Relaxed structures from a DFT study of the gas-phase protolysis MoOF4 + CH3OH → MoO(CH3O)F3 + HF

They can include metastable forms and fragments. Learned potentials proposed many of the starting structures.

A free molecule (1 C, 3 F, 3 H, 1 Mo and 2 O atoms, singlet), relaxed in ωB97X-D3(BJ):
10
pbc="F F F"
Mo -0.197 0.286 1.253
C 0.078 -0.263 -1.65
H 1.1 0.147 -1.701
H -0.477 0.008 -2.559
H 0.118 -1.361 -1.554
O -0.594 0.29 -0.531
F -0.845 -1.452 1.343
F 0.864 -0.252 2.671
F 1.287 1.324 0.825
O -1.334 1.272 1.902

The reactants' complex (1 C, 4 F, 4 H, 1 Mo and 2 O atoms, singlet), relaxed in ωB97X-D3(BJ):
12
pbc="F F F"
Mo 0.08 -1.249 0.93
F -0.668 -0.176 2.247
F 0.596 -1.701 -0.784
F 1.578 -0.158 1.012
F -1.626 -1.802 0.514
O 0.611 -2.529 1.801
C 0.135 1.307 -1.256
H 0.466 0.532 -1.958
H -0.461 2.059 -1.794
H 1.012 1.773 -0.784
O -0.683 0.648 -0.275
H -1.041 1.295 0.346
